Relaxed point defects in InTa7O19 (P-6c2)

Each is one defect in a periodic cell, named by the atoms that it adds and removes. Nearby atoms may have rearranged, and its site needn't be the most stable one. Unless it was free, the lattice is the bulk crystal's, which may come from another functional.

One interstitial Te atom (In6O114Ta42Te, charge -2), loosely relaxed in r2SCAN:
163
Lattice="9.2849 5.3606 0 0 10.7213 0 0 0 20.0114" pbc="T T T"
Ta 0.163 3.482 0.014
In 3.11 5.322 0.019
In 0.011 10.709 0.002
Ta 2.902 8.731 0.068
O 1.773 3.824 1.093
O 5.061 4.992 1.087
O 2.36 7.143 1.092
O 8.792 7.277 1.11
O 8.393 10.214 1.089
O 7.845 14.719 1.143
O 4.448 8.979 1.169
O 1.837 10.104 1.168
O 5.64 13.092 1.183
O 6.152 10.711 2.53
O 3.072 5.319 2.744
O 9.253 5.342 2.855
O 1.699 1.786 3.022
O 6.82 5.947 3.007
O 0.674 8.265 3.023
O 6.932 8.562 3.014
O 7.647 12.435 3.03
O 3.901 3.122 3.107
Ta 5.03 5.193 3.132
O 4.529 7.145 3.137
Ta 8.322 7.103 3.114
Ta 4.972 9.118 3.078
Ta 8.113 10.468 3.131
Ta 1.971 10.622 3.15
O 3.915 11.082 3.15
Ta 5.385 12.513 3.137
Ta 8.208 14.354 3.113
Ta 1.97 3.726 3.178
O 0.757 5.691 3.154
Ta 2.23 7.075 3.193
O 9.277 8.842 3.227
O 2.977 8.911 3.34
O 6.228 3.61 3.354
O 2.02 3.968 5.04
O 4.759 5.116 5.025
O 8.571 6.954 4.977
O 5.129 9.313 4.984
O 1.651 10.508 5.008
O 7.865 10.458 4.993
O 5.55 12.287 4.996
O 8.269 14.682 4.981
O 2.407 6.899 5.057
O 3.09 8.956 6.65
O 6.2 14.248 6.641
O 9.229 8.922 6.655
O 1.531 1.798 6.933
Ta 5.049 5.17 6.912
O 6.941 5.772 6.902
Ta 8.397 7.127 6.892
O 0.765 8.457 6.94
Ta 5.063 9.058 6.872
Ta 1.965 10.587 6.901
Ta 8.162 10.58 6.909
O 3.825 11.225 6.944
Ta 5.313 12.499 6.898
O 7.787 12.492 6.946
Ta 8.17 14.441 6.875
O 3.856 3.134 6.988
Ta 1.936 3.733 6.954
O 0.774 5.783 7.009
O 4.602 7.123 6.994
Ta 2.247 7.153 6.959
O 6.899 8.392 6.974
O 9.27 5.354 7.205
O 6.173 10.703 7.168
O 3.078 5.346 7.388
O 1.398 3.757 8.848
O 5.315 4.687 8.829
O 8.634 7.236 8.907
O 2.544 7.613 8.857
O 4.744 9.351 8.878
O 8.076 10.168 8.883
O 1.942 10.338 8.905
O 5.705 12.633 8.879
O 7.971 14.57 8.897
In 3.101 5.366 10.025
Ta 9.186 8.881 10.02
Ta 3.101 9.036 10.017
In 0.002 10.713 9.974
In 6.177 10.713 10.011
Ta 6.278 14.238 9.986
O 0.479 1.927 11.13
O 7.384 4.819 11.113
O 7.485 9.242 11.125
O 1.434 9.36 11.137
O 4.261 10.339 11.126
O 6.823 12.588 11.111
O 4.788 3.76 11.188
O 0.859 4.693 11.199
O 3.65 7.63 11.198
O 3.097 5.371 12.663
O 0.005 0.014 12.838
O 6.197 10.73 12.848
O 2.331 3.174 13.047
O 5.394 5.805 13.018
O 7.644 7.16 13.03
O 2.39 11.276 13.041
O 8.561 13.776 13.016
Ta 0.899 1.793 13.102
Ta 4.258 3.755 13.086
Ta 1.128 5.173 13.109
Ta 7.298 5.246 13.078
O 1.585 7.137 13.052
Ta 3.912 7.172 13.114
O 5.398 8.498 13.127
Ta 1.101 9.067 13.119
Ta 7.292 9.083 13.126
Ta 4.229 10.591 13.125
O 8.535 11.165 13.103
O 4.666 12.536 13.121
Ta 7.067 12.501 13.105
O 9.264 8.897 13.385
O 3.076 8.991 13.37
O 6.255 14.305 13.357
O 0.687 1.581 15
O 4.205 4.033 14.997
O 1.384 5.141 15.016
O 7.575 5.185 14.989
O 3.767 6.966 15.014
O 1.025 9.37 15.003
O 7.237 9.394 15.047
O 4.508 10.489 15.043
O 6.888 12.334 15.036
O 0.081 3.605 16.726
O 3.079 8.88 16.69
O 6.172 3.666 16.827
Ta 0.871 1.781 16.864
Ta 4.178 3.697 16.855
Ta 7.371 5.248 16.85
Ta 1.113 5.293 16.89
Ta 4.044 7.148 16.891
O 7.821 7.213 16.94
Ta 1.109 9.108 16.889
Ta 7.372 9.153 16.899
Ta 4.242 10.516 16.892
O 2.349 11.136 16.931
O 4.758 12.505 16.859
Ta 6.986 12.559 16.89
O 8.459 13.924 16.876
O 2.412 2.991 16.975
O 5.554 5.994 16.962
O 1.368 7.178 16.993
O 5.428 8.593 17
O 8.45 11.146 16.999
O 3.107 5.381 17.128
O 0.025 0.028 17.277
O 6.192 10.754 17.501
O 0.674 1.924 18.925
O 4.542 4.037 18.855
O 1.216 4.799 18.878
O 7.365 5.048 18.936
O 3.553 7.246 18.874
O 1.255 9.18 18.937
O 7.819 9.2 18.914
O 3.842 9.998 18.855
O 6.952 12.932 18.947
Ta 6.244 3.771 19.943
In 6.736 10.809 19.898
Te 4.247 11.768 20.006

One interstitial Te atom (In6O114Ta42Te), loosely relaxed in r2SCAN:
163
Lattice="9.2849 5.3606 0 0 10.7213 0 0 0 20.0114" pbc="T T T"
Ta 0.148 3.488 0.01
In 3.109 5.335 0.009
Ta 2.913 8.759 0.07
O 1.764 3.823 1.09
O 5.063 5.001 1.083
O 2.363 7.165 1.091
O 8.798 7.274 1.122
O 8.37 10.187 1.093
O 7.847 14.733 1.147
O 4.464 8.993 1.162
O 1.822 10.107 1.177
O 5.63 13.094 1.18
O 6.15 10.716 2.538
O 3.068 5.328 2.742
O 9.252 5.347 2.899
O 1.692 1.785 3.038
O 6.831 5.95 3.025
O 6.929 8.563 3.037
O 7.64 12.444 3.045
O 3.895 3.127 3.108
Ta 5.03 5.207 3.117
O 0.749 5.7 3.14
Ta 8.33 7.114 3.119
O 4.535 7.152 3.135
O 0.659 8.273 3.052
Ta 4.973 9.121 3.079
Ta 8.112 10.478 3.133
Ta 5.382 12.516 3.14
Ta 8.194 14.369 3.119
Ta 1.971 3.727 3.162
Ta 2.218 7.083 3.177
O 9.277 8.851 3.241
Ta 1.97 10.621 3.157
O 3.911 11.092 3.155
O 6.218 3.617 3.345
O 2.976 8.913 3.319
O 2.016 3.979 5.037
O 4.764 5.124 5.025
O 8.597 6.981 5.005
O 5.09 9.332 4.997
O 7.867 10.441 5.007
O 1.668 10.473 5.034
O 5.563 12.313 5.01
O 8.222 14.698 5.009
O 2.406 6.913 5.055
O 6.173 3.568 6.757
O 3.068 8.927 6.769
O 9.267 8.927 6.761
Ta 1.967 3.721 6.926
Ta 5.048 5.22 6.891
Ta 2.209 7.14 6.936
Ta 8.397 7.14 6.895
Ta 5.055 9.081 6.875
Ta 1.964 10.587 6.911
Ta 8.148 10.575 6.91
O 3.845 11.181 6.946
Ta 5.32 12.502 6.901
O 7.731 12.5 6.949
Ta 8.158 14.446 6.884
O 1.554 1.79 6.981
O 3.845 3.099 6.972
O 0.742 5.805 6.992
O 6.935 5.811 6.953
O 4.637 7.148 6.98
O 0.734 8.442 6.99
O 6.928 8.453 6.968
O 3.076 5.354 7.323
O 9.265 5.359 7.282
O 6.168 10.712 7.266
O 1.641 3.898 8.926
O 5.067 4.836 8.913
O 2.538 7.332 8.935
O 8.726 7.334 8.91
O 4.731 9.287 8.904
O 1.964 10.212 8.911
O 8.137 10.199 8.906
O 5.641 12.685 8.903
O 7.838 14.613 8.904
Ta 6.19 3.576 9.988
In 3.093 5.37 10.013
In 9.283 5.361 9.999
Ta 3.093 8.942 10.018
Ta 9.271 8.936 10.011
In 6.168 10.723 10.003
O 0.538 1.987 11.094
O 4.523 3.913 11.098
O 1.107 4.853 11.103
O 7.307 4.857 11.079
O 3.645 7.349 11.106
O 1.441 9.284 11.101
O 7.615 9.285 11.111
O 4.219 10.214 11.109
O 6.714 12.694 11.097
O 3.098 5.375 12.725
O 9.281 5.377 12.703
O 6.189 10.743 12.748
O 2.326 3.115 13.04
O 5.452 5.88 13.011
O 7.734 7.177 13.043
O 2.336 11.196 13.049
O 8.521 11.2 13.042
O 8.515 13.844 13.027
Ta 0.855 1.79 13.102
Ta 4.194 3.711 13.086
Ta 1.122 5.238 13.111
Ta 7.304 5.24 13.079
O 1.524 7.165 13.051
Ta 3.963 7.153 13.12
O 5.424 8.507 13.072
Ta 1.106 9.098 13.121
Ta 7.308 9.108 13.113
Ta 4.219 10.573 13.118
O 4.619 12.515 13.056
Ta 7.053 12.525 13.104
O 6.188 3.597 13.224
O 3.095 8.946 13.246
O 0.005 3.593 13.258
O 0.655 1.615 14.985
O 4.207 4.051 14.967
O 1.38 5.13 14.995
O 7.571 5.151 14.968
O 3.742 6.978 14.994
O 1.051 9.389 14.987
O 7.262 9.418 15.014
O 4.502 10.472 15.01
O 6.851 12.36 15
O 0.049 3.586 16.715
O 3.062 8.924 16.668
O 6.206 3.662 16.789
Ta 4.224 3.758 16.842
Ta 7.346 5.287 16.843
O 4.753 12.536 16.837
Ta 0.913 1.794 16.86
O 2.394 3.093 16.943
Ta 1.123 5.236 16.882
O 5.477 5.932 16.924
Ta 3.981 7.177 16.886
O 7.731 7.217 16.922
Ta 1.079 9.065 16.889
Ta 7.343 9.144 16.884
Ta 4.235 10.554 16.881
O 2.399 11.237 16.921
Ta 6.999 12.549 16.886
O 8.49 13.861 16.861
O 1.439 7.152 16.968
O 5.412 8.576 16.97
O 8.464 11.152 16.969
O 3.101 5.392 17.14
O 0.027 0.036 17.193
O 6.184 10.755 17.48
O 3.848 10.007 18.829
O 0.641 1.923 18.899
O 4.561 4.041 18.851
O 1.202 4.796 18.882
O 7.379 5.034 18.905
O 3.546 7.268 18.876
O 1.263 9.216 18.909
O 7.806 9.207 18.892
O 6.931 12.937 18.92
Ta 6.248 3.768 19.942
In 6.703 10.775 19.9
In 0.01 10.718 20.005
Te 4.242 11.782 19.995

One interstitial Te atom (In6O114Ta42Te, charge +2), loosely relaxed in r2SCAN:
163
Lattice="9.2849 5.3606 0 0 10.7213 0 0 0 20.0114" pbc="T T T"
Ta 0.189 3.469 0.004
Ta 6.217 3.712 0.001
In 3.127 5.261 0.033
Te 4.268 11.233 0.458
O 1.805 3.841 1.125
O 5.058 4.974 1.114
O 2.37 7.2 1.123
O 8.803 7.328 1.132
O 4.34 9.291 1.088
O 1.85 10.161 1.061
O 8.433 10.243 1.101
O 5.625 13.038 1.231
O 7.827 14.715 1.161
O 6.244 10.744 2.641
O 3.958 11.186 2.731
O 3.064 5.372 2.81
O 9.273 5.426 2.791
O 4.614 7.209 3.017
O 6.933 8.498 2.996
O 1.702 1.764 3.064
Ta 5.049 5.254 3.146
O 6.932 5.872 3.082
Ta 8.377 7.201 3.129
O 0.776 8.553 3.097
Ta 5.061 9.14 3.121
Ta 1.917 10.552 3.121
Ta 8.225 10.601 3.125
O 7.682 12.566 3.087
O 3.953 3.141 3.175
O 0.056 3.588 3.239
Ta 2.075 3.657 3.172
O 0.708 5.965 3.164
Ta 2.24 7.168 3.201
Ta 5.501 12.565 3.217
Ta 8.175 14.527 3.168
O 3.078 8.978 3.338
O 6.22 3.658 3.449
O 2.018 4.016 5.031
O 4.77 5.224 5.03
O 8.656 7.016 5
O 5.112 9.419 4.964
O 1.755 10.546 5.005
O 7.895 10.466 4.99
O 5.511 12.241 5.046
O 8.277 14.791 5.04
O 2.468 6.968 5.052
O 6.184 3.597 6.675
O 3.072 8.956 6.734
O 9.28 8.941 6.784
Ta 1.976 3.766 6.92
Ta 5.067 5.251 6.912
Ta 2.2 7.162 6.938
Ta 8.411 7.155 6.893
O 6.947 8.506 6.904
Ta 5.054 9.11 6.897
Ta 1.992 10.64 6.914
Ta 8.14 10.57 6.89
Ta 8.167 14.451 6.919
O 1.583 1.824 6.983
O 3.861 3.134 6.986
O 0.753 5.808 6.973
O 6.944 5.851 6.982
O 4.668 7.187 6.979
O 0.722 8.428 6.997
O 3.868 11.204 6.993
Ta 5.333 12.543 6.96
O 7.713 12.513 6.952
O 0.006 0.015 7.268
O 3.091 5.388 7.321
O 6.176 10.729 7.298
O 1.659 3.92 8.931
O 5.084 4.839 8.915
O 8.728 7.345 8.899
O 2.546 7.352 8.917
O 4.747 9.274 8.892
O 1.984 10.219 8.901
O 8.153 10.206 8.909
O 5.654 12.712 8.919
O 7.83 14.646 8.902
Ta 6.178 3.593 10.04
In 3.088 5.345 10.019
In 9.268 5.383 9.982
Ta 3.095 8.936 9.991
Ta 9.278 8.945 10
In 6.207 10.718 9.997
O 0.524 1.969 11.089
O 4.522 3.901 11.114
O 1.101 4.833 11.118
O 7.304 4.85 11.097
O 3.635 7.321 11.094
O 1.429 9.265 11.071
O 7.623 9.276 11.116
O 4.228 10.194 11.095
O 6.721 12.674 11.107
O 3.093 5.351 12.749
O 6.179 10.71 12.748
O 9.28 16.068 12.714
O 1.519 7.129 13.015
O 7.709 7.142 13.038
O 5.421 8.457 13.045
Ta 1.091 9.037 13.043
O 2.346 11.204 13.007
O 8.504 13.81 13.02
Ta 0.859 1.769 13.082
O 2.315 3.117 13.064
Ta 4.201 3.712 13.138
Ta 1.118 5.189 13.128
Ta 7.308 5.213 13.107
O 5.424 5.813 13.057
Ta 3.956 7.135 13.094
Ta 7.295 9.071 13.105
Ta 4.198 10.571 13.075
O 8.513 11.176 13.086
O 4.622 12.501 13.061
Ta 7.039 12.484 13.1
O 3.082 8.929 13.245
O 9.275 8.918 13.273
O 6.192 14.287 13.252
O 1.037 9.332 14.943
O 0.632 1.554 14.97
O 4.173 3.922 15.034
O 1.383 5.119 15.012
O 7.568 5.119 14.996
O 3.751 6.955 14.996
O 7.251 9.377 15.018
O 4.479 10.428 14.995
O 6.776 12.309 15.017
O 0.08 3.574 16.705
Ta 0.826 1.721 16.84
O 6.119 3.605 16.82
O 3.058 8.812 16.785
Ta 1.084 9.094 16.794
Ta 4.237 10.426 16.842
O 2.286 11.025 16.833
O 8.422 13.883 16.842
Ta 4.121 3.593 16.913
Ta 7.337 5.177 16.875
Ta 1.091 5.282 16.89
O 1.355 7.15 16.93
Ta 4.036 7.07 16.857
O 7.821 7.164 16.927
O 5.406 8.555 16.944
Ta 7.372 9.097 16.875
Ta 6.96 12.516 16.87
O 2.381 2.888 17.002
O 5.554 5.963 16.988
O 8.429 11.126 16.988
O 4.702 12.398 17.002
O 3.103 5.311 17.129
O 9.281 16.053 17.319
O 6.182 10.686 17.508
O 0.653 1.9 18.926
O 4.507 3.897 18.913
O 1.235 4.796 18.881
O 7.327 4.974 18.939
O 3.55 7.169 18.886
O 1.166 9.043 18.925
O 7.863 9.19 18.898
O 3.781 10.063 18.861
O 6.874 12.867 18.952
In 6.913 10.864 19.803
Ta 2.742 8.637 19.919
In 9.242 5.367 20.005

One interstitial Te atom (In6O114Ta42Te, charge +4), loosely relaxed in r2SCAN:
163
Lattice="9.2849 5.3606 0 0 10.7213 0 0 0 20.0114" pbc="T T T"
In 6.023 10.794 0.057
Te 2.487 1.726 0.633
O 1.839 3.641 0.944
O 8.596 7.506 0.987
O 2 10.52 0.975
O 5.095 4.813 1.053
O 2.481 7.667 1.14
O 4.646 9.273 1.075
O 8.411 10.279 1.081
O 5.58 12.725 1.107
O 7.831 14.585 1.1
O 1.759 1.792 2.506
O 3.071 5.401 2.454
O 6.224 10.787 2.59
O 9.251 5.417 2.697
O 6.83 5.92 2.939
O 3.859 3.191 3.039
O 4.548 7.191 3.017
Ta 8.271 7.171 2.985
O 0.841 8.587 3.03
O 6.937 8.589 2.997
O 3.86 11.172 3.012
Ta 1.969 3.87 3.145
Ta 5.025 5.22 3.083
O 0.848 5.746 3.059
Ta 2.304 7.183 3.081
Ta 5.032 9.171 3.061
Ta 8.188 10.545 3.123
O 7.882 12.504 3.066
Ta 8.183 14.41 3.101
O 0.055 3.503 3.184
O 6.2 3.586 3.234
Ta 1.906 10.499 3.194
Ta 5.314 12.527 3.157
O 3.087 8.986 3.42
O 8.581 7.032 4.892
O 5.188 9.424 4.95
O 2.065 3.928 4.98
O 4.774 5.146 4.953
O 2.426 6.926 4.956
O 7.944 10.481 4.977
O 1.671 10.746 4.978
O 5.565 12.307 4.991
O 8.218 14.783 4.958
O 3.089 8.968 6.573
O 0.022 3.615 6.703
O 6.169 3.599 6.675
Ta 8.434 7.187 6.8
Ta 5.082 9.12 6.841
Ta 1.998 3.711 6.943
Ta 5.077 5.263 6.873
O 6.958 5.842 6.898
Ta 2.237 7.178 6.859
O 4.65 7.187 6.915
O 6.957 8.483 6.919
O 0.782 8.557 6.898
Ta 1.98 10.577 6.947
Ta 8.185 10.624 6.901
O 3.866 11.18 6.944
Ta 5.336 12.524 6.909
O 7.748 12.554 6.927
Ta 8.151 14.499 6.858
O 1.552 1.799 6.97
O 3.843 3.078 6.97
O 0.745 5.901 6.966
O 3.09 5.377 7.206
O 9.269 5.403 7.266
O 6.203 10.741 7.278
O 1.655 3.941 8.905
O 5.06 4.835 8.875
O 2.576 7.387 8.857
O 8.756 7.382 8.873
O 4.699 9.281 8.863
O 1.99 10.21 8.9
O 8.173 10.211 8.902
O 5.666 12.723 8.891
O 7.814 14.667 8.875
In 9.258 5.37 9.934
Ta 6.189 3.581 10.007
In 3.09 5.357 10.007
Ta 3.1 8.923 10.023
Ta 9.253 8.94 10.003
In 6.17 10.719 9.983
O 0.526 1.915 11.103
O 4.544 3.939 11.125
O 1.132 4.808 11.14
O 7.34 4.825 11.133
O 3.614 7.279 11.104
O 1.402 9.283 11.105
O 7.614 9.265 11.12
O 4.254 10.184 11.106
O 6.696 12.68 11.116
O 3.094 5.35 12.843
O 6.186 10.698 12.815
O 0.015 10.695 12.901
Ta 0.886 1.759 13.049
O 7.694 7.135 13.049
O 8.53 13.767 13.038
O 2.333 3.113 13.074
Ta 4.224 3.703 13.117
Ta 7.305 5.22 13.113
O 5.422 5.824 13.094
O 1.518 7.096 13.123
Ta 3.954 7.136 13.116
O 5.423 8.467 13.118
O 3.077 8.921 13.131
Ta 1.089 9.011 13.099
Ta 7.315 9.073 13.132
Ta 4.215 10.552 13.118
O 8.509 11.127 13.094
O 2.375 11.234 13.054
O 4.654 12.492 13.098
Ta 7.044 12.48 13.122
O 0.004 3.526 13.208
Ta 1.122 5.157 13.155
O 6.205 14.291 13.292
O 0.615 1.724 15.044
O 4.162 3.993 15.025
O 7.597 5.057 15.032
O 3.707 7.095 15.05
O 1.19 9.257 15.048
O 4.329 10.322 15.035
O 6.848 12.335 15.034
O 1.234 4.966 15.103
O 7.415 9.268 15.086
Ta 0.778 1.72 16.847
O 6.16 14.234 16.809
O 2.187 3.133 16.947
Ta 4.161 3.617 16.863
Ta 7.271 5.185 16.869
Ta 3.944 7.082 16.898
O 7.806 7.137 16.934
Ta 1.13 9.06 16.911
Ta 7.263 9.086 16.945
Ta 4.185 10.538 16.897
O 2.213 11.05 16.9
O 4.391 12.455 16.933
Ta 7.133 12.475 16.894
Ta 1.148 5.138 16.981
O 5.472 5.876 16.954
O 1.601 7.086 16.964
O 5.411 8.476 16.998
O 8.531 11.057 16.993
O 8.572 13.773 16.974
O 6.144 10.753 17.155
O 3.132 5.296 17.304
O 3.109 8.88 17.341
O 9.243 16.049 17.427
O 9.238 8.832 17.621
O 4.468 3.764 18.911
O 7.247 4.811 18.902
O 6.694 12.64 18.893
O 3.764 7.138 19.028
O 1.297 9.13 19.028
O 7.318 9.371 19.045
O 4.152 10.44 18.986
O 1.18 5.033 19.082
O 1.054 1.709 19.302
Ta 3.117 8.824 19.771
Ta 9.105 9.074 19.845
In 9.167 15.862 19.936
In 3.179 5.274 19.976
Ta 6.158 14.262 19.973

One interstitial Te atom (In6O114Ta42Te, charge -1, atomic moments summing to 0.8 μB), loosely relaxed in r2SCAN:
163
Lattice="9.2849 5.3606 0 0 10.7213 0 0 0 20.0114" pbc="T T T"
Ta 0.161 3.48 0.015
In 3.11 5.325 0.02
In 0.013 10.71 0
Ta 2.904 8.736 0.066
O 1.771 3.824 1.093
O 5.063 4.989 1.087
O 2.363 7.148 1.094
O 8.794 7.275 1.12
O 8.386 10.201 1.094
O 7.849 14.722 1.149
O 4.445 8.984 1.175
O 1.833 10.104 1.176
O 5.644 13.09 1.187
O 6.153 10.71 2.54
O 3.071 5.319 2.742
O 9.254 5.343 2.88
O 1.711 1.787 3.03
O 6.818 5.949 3.017
O 0.67 8.258 3.035
O 6.93 8.561 3.028
O 7.647 12.434 3.043
O 3.907 3.131 3.112
Ta 5.027 5.189 3.132
O 4.525 7.143 3.139
Ta 8.317 7.103 3.118
Ta 4.971 9.118 3.078
Ta 8.115 10.467 3.133
Ta 5.39 12.512 3.141
Ta 8.21 14.353 3.117
Ta 1.969 3.727 3.177
O 0.758 5.687 3.154
Ta 2.233 7.075 3.191
O 9.279 8.839 3.24
Ta 1.975 10.625 3.153
O 3.918 11.084 3.159
O 2.975 8.911 3.344
O 6.231 3.611 3.359
O 2.023 3.975 5.045
O 4.754 5.116 5.032
O 8.576 6.961 4.993
O 5.114 9.316 4.993
O 7.869 10.446 5.003
O 1.661 10.498 5.022
O 5.56 12.295 5.007
O 8.258 14.682 4.997
O 2.41 6.894 5.063
O 3.087 8.947 6.708
O 9.238 8.922 6.708
O 6.192 14.255 6.695
Ta 1.943 3.73 6.949
Ta 5.045 5.175 6.909
O 6.939 5.771 6.932
Ta 8.398 7.127 6.896
Ta 5.069 9.054 6.872
Ta 1.963 10.584 6.905
Ta 8.164 10.589 6.909
Ta 5.306 12.494 6.9
Ta 8.168 14.444 6.881
O 1.537 1.799 6.964
O 3.856 3.136 6.979
O 0.777 5.783 6.999
Ta 2.245 7.148 6.953
O 4.598 7.12 6.984
O 6.898 8.385 6.981
O 0.766 8.456 6.972
O 3.823 11.222 6.953
O 7.788 12.497 6.956
O 9.27 5.354 7.244
O 6.174 10.702 7.203
O 3.077 5.345 7.425
O 1.512 3.814 8.896
O 5.204 4.757 8.881
O 8.68 7.274 8.913
O 2.54 7.478 8.908
O 4.736 9.321 8.885
O 8.104 10.174 8.889
O 1.952 10.277 8.912
O 5.683 12.655 8.886
O 7.914 14.592 8.905
In 3.103 5.372 10.028
Ta 9.224 8.904 10.018
Ta 3.102 8.993 10.017
In 0.001 10.714 9.981
In 6.176 10.714 10.005
Ta 6.241 14.26 9.991
O 0.502 1.949 11.125
O 4.672 3.824 11.142
O 0.97 4.764 11.149
O 7.354 4.829 11.108
O 3.656 7.501 11.149
O 1.439 9.331 11.13
O 7.542 9.262 11.117
O 4.249 10.279 11.117
O 6.775 12.629 11.103
O 3.096 5.373 12.625
O 0.007 0.015 12.809
O 6.195 10.73 12.802
O 5.389 5.805 13.033
O 7.639 7.165 13.02
O 2.4 11.284 13.027
O 8.555 13.772 13.008
Ta 0.909 1.789 13.1
O 2.333 3.181 13.064
Ta 4.252 3.758 13.094
Ta 1.13 5.178 13.117
Ta 7.298 5.256 13.079
O 1.584 7.134 13.064
Ta 3.915 7.168 13.121
O 5.396 8.498 13.098
Ta 1.09 9.058 13.116
Ta 7.294 9.088 13.118
Ta 4.231 10.589 13.119
O 8.533 11.165 13.076
O 4.668 12.539 13.087
Ta 7.059 12.502 13.103
O 9.27 8.904 13.327
O 3.076 8.984 13.312
O 6.245 14.31 13.307
O 0.678 1.589 14.99
O 4.199 4.033 14.994
O 1.388 5.142 15.01
O 7.574 5.176 14.98
O 3.763 6.962 15.009
O 1.036 9.373 14.993
O 7.249 9.398 15.029
O 4.503 10.479 15.026
O 6.876 12.344 15.021
O 0.083 3.609 16.713
O 3.082 8.875 16.682
O 6.168 3.665 16.813
Ta 7.371 5.243 16.848
O 4.754 12.499 16.85
Ta 0.865 1.782 16.859
Ta 4.174 3.691 16.859
Ta 1.112 5.297 16.894
Ta 4.047 7.146 16.894
O 7.825 7.213 16.928
Ta 1.113 9.112 16.886
Ta 7.374 9.151 16.889
Ta 4.24 10.513 16.886
O 2.344 11.13 16.916
Ta 6.987 12.562 16.886
O 8.459 13.928 16.865
O 2.411 2.984 16.982
O 5.558 5.997 16.962
O 1.366 7.181 16.991
O 5.433 8.592 16.983
O 8.449 11.152 16.985
O 3.106 5.38 17.12
O 0.024 0.028 17.27
O 6.193 10.753 17.488
O 3.848 9.998 18.846
O 0.666 1.923 18.922
O 4.544 4.038 18.851
O 1.215 4.8 18.875
O 7.367 5.041 18.932
O 3.555 7.246 18.872
O 1.261 9.187 18.932
O 7.825 9.206 18.9
O 6.948 12.933 18.935
Ta 6.245 3.771 19.946
In 6.736 10.805 19.89
Te 4.251 11.767 20.008

One interstitial Te atom (In6O114Ta42Te, charge +1, atomic moments summing to 0.7 μB), loosely relaxed in r2SCAN:
163
Lattice="9.2849 5.3606 0 0 10.7213 0 0 0 20.0114" pbc="T T T"
Ta 0.169 3.474 0.013
In 3.111 5.318 0.021
Ta 2.883 8.732 0.027
Te 4.251 11.732 0.041
O 1.783 3.818 1.094
O 5.089 5.017 1.081
O 2.357 7.181 1.082
O 8.806 7.279 1.121
O 4.426 9.106 1.124
O 1.866 10.175 1.123
O 8.404 10.207 1.088
O 5.564 13.076 1.183
O 7.852 14.722 1.154
O 6.18 10.745 2.533
O 3.083 5.357 2.717
O 9.274 5.368 2.869
O 1.72 1.818 3.043
O 6.84 5.967 3.036
O 0.683 8.3 3.031
O 6.941 8.583 3.014
O 3.932 11.156 3.024
O 3.926 3.177 3.15
Ta 5.037 5.222 3.13
O 0.77 5.726 3.142
Ta 8.332 7.135 3.12
O 4.547 7.188 3.083
Ta 4.99 9.148 3.058
Ta 8.139 10.498 3.133
Ta 1.983 10.659 3.132
O 7.655 12.47 3.061
Ta 8.223 14.393 3.134
O 0.009 3.509 3.24
Ta 1.992 3.757 3.174
Ta 2.242 7.115 3.173
Ta 5.427 12.546 3.191
O 6.24 3.641 3.336
O 2.993 8.955 3.306
O 2.024 4.009 5.044
O 4.78 5.166 5.025
O 2.427 6.93 5.042
O 8.61 6.989 4.999
O 5.084 9.379 4.963
O 1.699 10.51 5.009
O 7.874 10.459 5.002
O 5.564 12.303 5.035
O 8.237 14.72 5.012
O 6.172 3.581 6.738
O 3.07 8.939 6.746
O 9.269 8.942 6.76
Ta 1.967 3.734 6.932
Ta 5.056 5.242 6.902
Ta 2.21 7.15 6.924
Ta 8.402 7.155 6.891
O 6.928 8.469 6.933
Ta 5.056 9.102 6.855
Ta 1.963 10.598 6.895
Ta 8.148 10.588 6.906
O 3.847 11.191 6.942
Ta 5.312 12.519 6.937
Ta 8.157 14.455 6.894
O 1.554 1.802 6.976
O 3.843 3.107 6.986
O 0.744 5.822 6.986
O 6.94 5.826 6.966
O 4.642 7.168 6.971
O 0.739 8.46 6.977
O 7.735 12.514 6.961
O 3.081 5.368 7.315
O 9.269 5.37 7.272
O 6.17 10.723 7.271
O 1.641 3.912 8.929
O 5.067 4.84 8.918
O 2.536 7.337 8.923
O 8.726 7.344 8.903
O 4.729 9.285 8.885
O 1.964 10.215 8.901
O 8.138 10.2 8.904
O 5.646 12.69 8.916
O 7.835 14.63 8.907
Ta 6.187 3.586 10.008
In 3.086 5.364 10.016
In 9.283 5.367 9.995
Ta 3.088 8.936 9.986
Ta 9.268 8.938 10.012
In 6.182 10.714 9.996
O 0.527 1.979 11.092
O 4.521 3.91 11.109
O 1.105 4.847 11.114
O 7.3 4.853 11.09
O 3.632 7.341 11.103
O 1.442 9.28 11.095
O 7.616 9.287 11.115
O 4.22 10.205 11.095
O 6.715 12.694 11.109
O 3.092 5.363 12.741
O 9.273 5.366 12.707
O 6.184 10.735 12.744
O 5.44 5.862 13.028
O 1.519 7.156 13.039
O 7.723 7.165 13.048
O 2.328 11.191 13.033
O 8.505 13.834 13.034
Ta 0.844 1.783 13.098
O 2.318 3.107 13.053
Ta 4.188 3.706 13.102
Ta 1.115 5.227 13.12
Ta 7.298 5.23 13.088
Ta 3.955 7.148 13.105
O 5.417 8.491 13.055
Ta 1.099 9.083 13.102
Ta 7.296 9.097 13.118
Ta 4.203 10.572 13.073
O 8.514 11.198 13.08
O 4.61 12.508 13.052
Ta 7.042 12.514 13.108
O 6.18 3.586 13.244
O 3.089 8.941 13.265
O 9.279 8.946 13.258
O 0.622 1.591 14.977
O 4.198 3.987 15.001
O 1.391 5.114 15.003
O 7.561 5.127 14.981
O 3.735 6.959 14.994
O 1.038 9.358 14.983
O 7.249 9.396 15.021
O 4.515 10.47 14.982
O 6.798 12.341 15.022
O 0.045 3.561 16.704
O 3.054 8.891 16.702
Ta 0.9 1.754 16.847
O 6.178 3.62 16.82
Ta 7.334 5.241 16.85
Ta 4.236 10.496 16.823
O 2.373 11.186 16.844
Ta 4.194 3.715 16.874
Ta 1.111 5.217 16.886
O 5.474 5.903 16.946
Ta 3.982 7.136 16.871
O 7.727 7.182 16.933
Ta 1.067 9.047 16.869
Ta 7.346 9.105 16.888
Ta 6.988 12.517 16.889
O 8.466 13.844 16.876
O 2.378 3.055 16.955
O 1.424 7.13 16.957
O 5.397 8.555 16.956
O 8.458 11.132 16.989
O 4.712 12.476 16.987
O 3.099 5.36 17.178
O 0.012 10.726 17.227
O 6.177 10.713 17.484
O 3.797 10.105 18.831
O 0.655 1.91 18.897
O 4.536 3.957 18.904
O 1.205 4.787 18.884
O 7.365 5.015 18.917
O 3.565 7.265 18.876
O 1.247 9.172 18.915
O 7.82 9.189 18.896
O 6.893 12.898 18.956
In 6.791 10.805 19.872
Ta 6.252 3.781 19.979
In 0.013 10.724 19.999
